Relaxed crystal structures

LuBi3O6 (R-3), relaxed in r2SCAN:
{"group": "R-3", "cell": {"a": 10.336, "c": 10.951}, "sites": [["Lu", "3a", 0, 0, 0], ["Lu", "3b", 0, 0, 0.5], ["Bi", "18f", 0.0494, 0.257, 0.2058], ["O", "18f", 0.021, 0.1737, 0.869], ["O", "18f", 0.0526, 0.202, 0.3921]]}

LuBi3O6 (Ia-3), relaxed in r2SCAN:
{"group": "Ia-3", "cell": {"a": 10.913}, "sites": [["Lu", "8b", 0.25, 0.25, 0.25], ["Bi", "24d", 0.9699, 0, 0.25], ["O", "48e", 0.3884, 0.1601, 0.375]]}

Lu3AlO6 (Cmc21), relaxed in r2SCAN:
{"group": "Cmc2_1", "cell": {"a": 8.642, "b": 10.806, "c": 5.269}, "sites": [["Lu", "8b", 0.192, 0.1053, 0.42], ["Lu", "4a", 0, 0.3977, 0.3714], ["Al", "4a", 0, 0.1951, -0.0468], ["O", "8b", 0.3391, 0.0178, 0.1464], ["O", "8b", 0.1553, 0.2633, 0.1222], ["O", "4a", 0, 0.0428, 0.0805], ["O", "4a", 0, 0.2148, 0.6213]]}
